Relaxed structures from a DFT study of these cases:
- the reaction Y(hfac)2* + F* + Hhfac(g) → Y(hfac)3* + HF(g) at a top Y atom (originally bonded to 3 O and 3 F) on fluorinated bixbyite Y2O3(111), with 3.1 F per nm²
- the reaction Y(hfac)3* → Y vacancy + Y(hfac)3(g) at a top Y atom (originally bonded to 3 O and 3 F) on fluorinated bixbyite Y2O3(111), with 3.1 F per nm²
- the reaction Y* + 3 F* → Y vacancy + YF3(g) at a top Y atom (originally bonded to 3 O and 3 F) on fluorinated bixbyite Y2O3(111), with 3.1 F per nm²
- the reaction Y* + 3 F* + 3 Hhfac(g) → Y vacancy + Y(hfac)3(g) + 3 HF(g) at a top Y atom (originally bonded to 3 O and 3 F) on fluorinated bixbyite Y2O3(111), with 3.1 F per nm²
- a top Y atom (originally bonded to 3 O and 3 F) carrying 2 hfac (the surface has 2 F fewer) on fluorinated bixbyite Y2O3(111), with 3.1 F per nm²
- a top Y atom (originally bonded to 3 O and 3 F) carrying 3 hfac (the surface has 3 F fewer) on fluorinated bixbyite Y2O3(111), with 3.1 F per nm²

They can include metastable forms and reference structures, such as a clean host or a free molecule. Learned potentials proposed many of the starting structures, and made any amorphous part.

A slab (C15F27H3O72Y48), relaxed in r2SCAN+rVV10 with the first 43 atoms held:
165
Lattice="14.9658 0 0 -7.4829 12.9608 0 0 0 27.5" pbc="T T F"
F 4.047 0.017 6.001
F 12.923 3.493 6
F 5.474 9.456 6.006
F 0.049 6.609 6.212
F -1.782 9.61 6.212
F 1.732 9.696 6.212
O 3.622 6.319 6.573
O -3.82 6.661 6.574
O 0.197 12.935 6.573
O 10.936 0.109 6.799
O 9.258 3.16 6.781
O 2.113 3.43 6.799
O 5.593 3.358 6.781
O 7.597 6.435 6.781
O 9.4 9.412 6.8
Y -1.973 5.538 7.064
Y 3.67 8.479 7.064
Y -1.698 11.896 7.064
Y 3.773 2.04 7.223
Y 7.346 2.067 7.154
Y 11.31 2.242 7.223
Y 9.499 5.325 7.154
Y 5.602 5.561 7.154
Y 7.366 8.671 7.223
Y 0 8.637 7.348
Y 1.765 5.469 7.401
Y -3.626 8.694 7.401
Y 1.86 11.75 7.401
Y 0.272 2.369 7.498
Y -5.563 11.536 7.499
Y 5.291 12.004 7.497
O 1.866 0.789 7.745
O 13.347 1.215 7.743
O 7.237 10.947 7.746
O 5.519 0.789 8.097
O 11.52 4.381 8.097
O -0.263 4.499 8.07
O 5.409 7.783 8.095
O 3.713 10.479 8.072
O -3.451 10.934 8.072
O -1.658 7.551 8.281
O 1.77 7.746 8.28
O -0.112 10.617 8.281
O 7.569 2.323 9.284
O 5.705 5.242 9.284
O 9.172 5.411 9.285
O 11.06 1.93 9.458
O 3.63 2.411 9.459
O 7.76 8.619 9.463
O 2.032 5.141 9.603
O -4.031 8.637 9.612
O 2.007 12.131 9.614
O 0.239 2.127 9.727
O -5.752 11.686 9.73
O 5.501 12.095 9.733
Y 2.094 0.938 10.138
Y 13.109 1.335 10.115
Y 7.253 10.686 10.131
Y 5.625 1.336 10.184
Y 10.99 4.211 10.174
Y 5.831 7.416 10.176
Y 0.021 4.308 10.31
Y 7.481 4.325 10.319
Y -3.738 10.803 10.305
Y 3.723 10.795 10.307
Y 9.139 1.226 10.406
Y 3.971 4.419 10.421
Y 9.335 7.32 10.427
Y 1.878 7.244 10.506
Y -2.11 7.711 10.503
Y 0.244 10.939 10.522
O -0.242 6.472 10.873
O 1.977 9.468 10.888
O -1.738 9.949 10.899
O 4.003 0.037 11.016
O 12.943 3.45 10.972
O 5.5 9.482 11.005
O 7.201 0.053 11.133
O 11.313 6.216 11.123
O 3.945 6.692 11.13
O 5.785 3.235 11.342
O 9.269 3.408 11.336
O 7.401 6.337 11.324
O 13.249 0.819 12.48
O 9.538 0.87 12.47
O 1.581 1.059 12.458
O 0.293 4.082 12.541
O 3.395 4.259 12.477
O 9.441 7.86 12.515
O -4.082 10.652 12.502
O 3.709 11.135 12.532
O 7.615 11.074 12.463
O -1.859 7.847 12.801
O 1.652 7.341 12.881
O 0.263 10.657 12.891
Y -1.805 3.176 13.148
Y -0.297 6.277 13.111
Y 2.178 9.526 13.104
Y -1.941 10.058 13.139
Y 5.627 9.832 13.174
Y -3.845 12.932 13.208
Y 7.586 0.013 13.389
Y 3.754 6.386 13.396
Y -3.787 6.578 13.36
Y 0.031 0.023 13.484
Y 9.333 3.09 13.485
Y 5.476 3.34 13.493
Y 7.652 6.558 13.469
Y 11.2 0.196 13.573
Y 9.228 9.651 13.644
Y 2.034 3.215 13.7
O -2.151 5.197 13.751
O 5.769 5.489 13.801
O 4.058 8.531 13.796
O -1.915 12.214 13.758
O 7.344 2.222 13.851
O 9.392 5.27 13.861
O 3.867 1.993 14.006
O 11.317 2.368 13.983
O 7.253 8.621 13.991
F -3.975 8.448 14.571
F 1.878 12.611 14.765
F 2.86 4.989 14.883
O -0.605 2.015 14.955
O 4.847 11.54 14.973
O 0.288 4.801 15.107
O -4.326 11.099 15.065
O 1.792 0.493 15.212
O 7.609 11.103 15.291
F -0.672 7.148 15.623
F 2.466 10.186 15.638
F -1.915 9.979 15.741
C -0.595 4.794 15.973
C 4.773 10.789 15.992
C -1.082 2.391 16.087
C -3.734 11.517 16.082
C 2.511 0.624 16.235
C 7.165 10.393 16.222
F 1.883 2.918 16.31
F 9.135 9.066 16.266
F 12.057 0.917 16.459
C -1.058 6.173 16.494
C -1.169 3.665 16.598
C 5.842 10.194 16.633
C 3.372 10.542 16.592
F -2.375 6.271 16.652
C -2.675 10.58 16.705
C -3.976 12.735 16.711
F 14.05 0.181 16.879
C 13.27 1.272 16.933
C 2.248 1.873 17.091
C 8.232 9.672 17.066
F 2.918 11.646 17.177
F -3.252 9.601 17.401
H -1.746 3.815 17.499
H 5.655 9.528 17.457
F 3.371 9.559 17.493
F -1.829 11.224 17.509
H 4.086 0.066 17.572
F -0.476 6.447 17.667
F 3.3 2.261 17.805
F -6.07 10.573 17.808
F 1.23 1.654 17.941
F 7.743 8.742 17.885
F 13.113 1.603 18.214

A slab (C15F27H3O72Y48), relaxed in r2SCAN+rVV10 with the first 43 atoms held:
165
Lattice="14.9658 0 0 -7.4829 12.9608 0 0 0 27.5" pbc="T T F"
F 4.047 0.017 6.001
F 12.923 3.493 6
F 5.474 9.456 6.006
F 0.049 6.609 6.212
F -1.782 9.61 6.212
F 1.732 9.696 6.212
O 3.622 6.319 6.573
O -3.82 6.661 6.574
O 0.197 12.935 6.573
O 10.936 0.109 6.799
O 9.258 3.16 6.781
O 2.113 3.43 6.799
O 5.593 3.358 6.781
O 7.597 6.435 6.781
O 9.4 9.412 6.8
Y -1.973 5.538 7.064
Y 3.67 8.479 7.064
Y -1.698 11.896 7.064
Y 3.773 2.04 7.223
Y 7.346 2.067 7.154
Y 11.31 2.242 7.223
Y 9.499 5.325 7.154
Y 5.602 5.561 7.154
Y 7.366 8.671 7.223
Y 0 8.637 7.348
Y 1.765 5.469 7.401
Y -3.626 8.694 7.401
Y 1.86 11.75 7.401
Y 0.272 2.369 7.498
Y -5.563 11.536 7.499
Y 5.291 12.004 7.497
O 1.866 0.789 7.745
O 13.347 1.215 7.743
O 7.237 10.947 7.746
O 5.519 0.789 8.097
O 11.52 4.381 8.097
O -0.263 4.499 8.07
O 5.409 7.783 8.095
O 3.713 10.479 8.072
O -3.451 10.934 8.072
O -1.658 7.551 8.281
O 1.77 7.746 8.28
O -0.112 10.617 8.281
O 7.568 2.321 9.284
O 5.703 5.241 9.284
O 9.171 5.408 9.283
O 11.06 1.93 9.458
O 3.629 2.409 9.459
O 7.759 8.619 9.462
O 2.03 5.142 9.604
O -4.031 8.637 9.612
O 2.008 12.132 9.613
O 0.239 2.128 9.728
O -5.751 11.686 9.73
O 5.502 12.094 9.733
Y 2.094 0.938 10.139
Y 13.109 1.334 10.116
Y 7.254 10.686 10.133
Y 5.625 1.334 10.184
Y 10.99 4.21 10.174
Y 5.83 7.417 10.176
Y 0.019 4.309 10.311
Y 7.48 4.324 10.318
Y -3.74 10.801 10.307
Y 3.727 10.794 10.307
Y 9.14 1.226 10.406
Y 3.97 4.419 10.42
Y 9.334 7.319 10.424
Y 1.876 7.245 10.507
Y -2.115 7.71 10.504
Y 0.249 10.942 10.517
O -0.247 6.475 10.878
O 1.979 9.468 10.887
O -1.733 9.949 10.891
O 4.003 0.034 11.021
O 12.942 3.449 10.973
O 5.502 9.482 11.008
O 7.201 0.053 11.134
O 11.312 6.214 11.121
O 3.943 6.693 11.129
O 5.783 3.235 11.341
O 9.268 3.405 11.335
O 7.399 6.336 11.32
O 13.25 0.818 12.481
O 9.538 0.869 12.471
O 1.583 1.061 12.457
O 0.292 4.085 12.541
O 3.394 4.261 12.476
O 9.44 7.861 12.506
O -4.074 10.643 12.51
O 3.71 11.137 12.529
O 7.617 11.075 12.462
O -1.875 7.854 12.814
O 1.649 7.343 12.882
O 0.27 10.663 12.885
Y -1.805 3.175 13.149
Y -0.303 6.279 13.115
Y 2.182 9.528 13.103
Y -1.922 10.067 13.124
Y 5.631 9.835 13.179
Y -3.846 12.93 13.212
Y 7.587 0.017 13.39
Y 3.752 6.387 13.395
Y 11.169 6.573 13.365
Y 0.033 0.023 13.482
Y 9.332 3.087 13.484
Y 5.474 3.341 13.491
Y 7.651 6.558 13.465
Y 11.2 0.194 13.575
Y 2.034 3.217 13.698
Y 9.226 9.64 13.653
O -2.154 5.196 13.751
O 5.767 5.49 13.798
O 4.059 8.532 13.795
O -1.914 12.213 13.768
O 7.342 2.222 13.85
O 9.385 5.264 13.854
O 3.867 1.993 14.004
O 11.316 2.368 13.982
O 7.253 8.619 13.989
F -4.067 8.383 14.634
F 1.876 12.61 14.767
F 2.862 4.989 14.883
O -0.609 2.011 14.959
O 4.815 11.521 14.976
O 0.29 4.794 15.106
O -4.338 11.08 15.069
O 1.794 0.479 15.207
O 7.568 11.115 15.287
F -0.656 7.145 15.624
F 2.443 10.173 15.642
F -1.947 9.919 15.706
C -0.59 4.791 15.974
C 4.747 10.781 16.003
C -1.09 2.391 16.088
C -3.71 11.519 16.055
C 2.534 0.624 16.215
F 1.887 2.912 16.304
C 7.143 10.439 16.252
F 12.048 0.912 16.442
F 9.1 9.107 16.351
C -1.043 6.172 16.498
C -1.169 3.665 16.599
C 3.347 10.525 16.6
F -2.358 6.277 16.662
C 5.823 10.216 16.659
C -2.646 10.588 16.673
C -3.93 12.75 16.668
F 14.037 0.188 16.9
C 13.253 1.276 16.933
C 2.261 1.865 17.079
C 8.23 9.789 17.124
F 2.889 11.623 17.193
F -3.214 9.659 17.44
F -1.747 11.247 17.404
H 4.155 0.094 17.508
H -1.748 3.819 17.498
F 3.35 9.535 17.493
H 5.646 9.572 17.504
F -0.454 6.444 17.667
F 3.309 2.257 17.797
F -6.043 10.747 17.762
F 1.244 1.631 17.925
F 7.762 8.942 18.04
F 13.073 1.615 18.209

A slab (C15F27H3O72Y48), relaxed in r2SCAN+rVV10 with the first 43 atoms held:
165
Lattice="14.9658 0 0 -7.4829 12.9608 0 0 0 27.5" pbc="T T F"
F 4.047 0.017 6.001
F 12.923 3.493 6
F 5.474 9.456 6.006
F 0.049 6.609 6.212
F -1.782 9.61 6.212
F 1.732 9.696 6.212
O 3.622 6.319 6.573
O -3.82 6.661 6.574
O 0.197 12.935 6.573
O 10.936 0.109 6.799
O 9.258 3.16 6.781
O 2.113 3.43 6.799
O 5.593 3.358 6.781
O 7.597 6.435 6.781
O 9.4 9.412 6.8
Y -1.973 5.538 7.064
Y 3.67 8.479 7.064
Y -1.698 11.896 7.064
Y 3.773 2.04 7.223
Y 7.346 2.067 7.154
Y 11.31 2.242 7.223
Y 9.499 5.325 7.154
Y 5.602 5.561 7.154
Y 7.366 8.671 7.223
Y 0 8.637 7.348
Y 1.765 5.469 7.401
Y -3.626 8.694 7.401
Y 1.86 11.75 7.401
Y 0.272 2.369 7.498
Y -5.563 11.536 7.499
Y 5.291 12.004 7.497
O 1.866 0.789 7.745
O 13.347 1.215 7.743
O 7.237 10.947 7.746
O 5.519 0.789 8.097
O 11.52 4.381 8.097
O -0.263 4.499 8.07
O 5.409 7.783 8.095
O 3.713 10.479 8.072
O -3.451 10.934 8.072
O -1.658 7.551 8.281
O 1.77 7.746 8.28
O -0.112 10.617 8.281
O 7.577 2.309 9.284
O 5.696 5.24 9.284
O 9.175 5.405 9.284
O 11.065 1.932 9.467
O 3.626 2.408 9.467
O 7.757 8.613 9.467
O 2.029 5.145 9.608
O -4.039 8.627 9.609
O 2.009 12.141 9.609
O 0.24 2.132 9.731
O -5.753 11.682 9.732
O 5.513 12.097 9.731
Y 2.087 0.934 10.138
Y 13.111 1.335 10.136
Y 7.25 10.683 10.137
Y 5.627 1.332 10.182
Y 10.996 4.203 10.181
Y 5.825 7.418 10.181
Y 0.009 4.318 10.303
Y 7.483 4.318 10.303
Y -3.745 10.79 10.304
Y 3.735 10.806 10.304
Y 9.149 1.223 10.429
Y 3.969 4.422 10.429
Y 9.33 7.309 10.429
Y 1.87 7.265 10.502
Y -2.123 7.704 10.503
Y 0.252 10.944 10.503
O -0.257 6.487 10.869
O 1.99 9.49 10.87
O -1.734 9.936 10.872
O 4.001 0.023 11.013
O 12.943 3.449 11.013
O 5.504 9.48 11.013
O 7.202 0.056 11.136
O 11.314 6.205 11.136
O 3.932 6.692 11.135
O 5.798 3.232 11.331
O 9.265 3.402 11.331
O 7.384 6.32 11.331
O 13.266 0.826 12.475
O 9.552 0.86 12.505
O 1.568 1.055 12.476
O 0.319 4.132 12.508
O 3.454 4.253 12.506
O 9.442 7.838 12.507
O -4.062 10.615 12.509
O 7.614 11.071 12.476
O 3.741 11.166 12.51
O 1.626 7.405 12.841
O -1.878 7.845 12.84
O 0.253 10.661 12.843
Y -0.283 6.277 13.096
Y 2.185 9.572 13.096
Y -1.904 10.062 13.098
Y -1.779 3.169 13.194
Y 5.625 9.83 13.193
Y -3.846 12.913 13.195
Y 7.578 0.004 13.386
Y 3.7 6.391 13.385
Y 11.172 6.558 13.385
Y 9.333 3.082 13.477
Y 5.487 3.333 13.477
Y 7.628 6.538 13.477
Y 7.483 12.958 13.523
Y 11.208 0.174 13.639
Y 2.031 3.162 13.641
Y 9.209 9.617 13.641
O -2.115 5.192 13.784
O 4.041 8.528 13.785
O -1.926 12.193 13.782
O 7.35 2.207 13.86
O 9.377 5.258 13.861
O 5.722 5.488 13.86
O 3.889 1.972 13.977
O 11.311 2.379 13.976
O 7.248 8.602 13.976
F 2.345 5.172 14.692
F -4.164 8.347 14.686
F 1.83 12.404 14.693
O 0.043 3.411 15.029
O -4.552 11.22 15.029
O 4.517 11.296 15.029
O 1.646 0.717 15.28
O 13.526 1.072 15.279
O 7.287 11.172 15.283
F -0.019 6.1 15.643
F 2.216 9.897 15.643
F -2.19 9.935 15.652
C -0.656 3.794 15.998
C 4.532 10.499 15.999
C -3.878 11.63 16.006
C 2.435 0.782 16.259
C 13.068 1.724 16.253
C 6.946 10.447 16.253
F 11.022 0.544 16.379
F 2.443 3.144 16.383
F 8.99 9.26 16.369
C -1.633 3.038 16.633
C -0.358 5.186 16.598
C 5.673 10.026 16.633
C 3.176 10.065 16.598
C -2.824 10.674 16.607
C -4.048 12.852 16.644
C 12.066 0.961 17.131
C 2.279 2.033 17.136
C 8.104 9.946 17.128
F -1.405 5.689 17.252
F 3.261 8.91 17.258
F -1.873 11.327 17.275
F 0.672 5.12 17.442
F -3.4 9.806 17.439
F 2.716 10.994 17.437
H 4.071 0.15 17.473
H 12.785 3.462 17.457
H 5.577 9.337 17.455
F 1.044 2.076 17.658
F -6.21 10.987 17.666
F 5.166 12.832 17.653
F 11.564 1.677 18.137
F 3.151 2.108 18.142
F 7.732 9.139 18.121
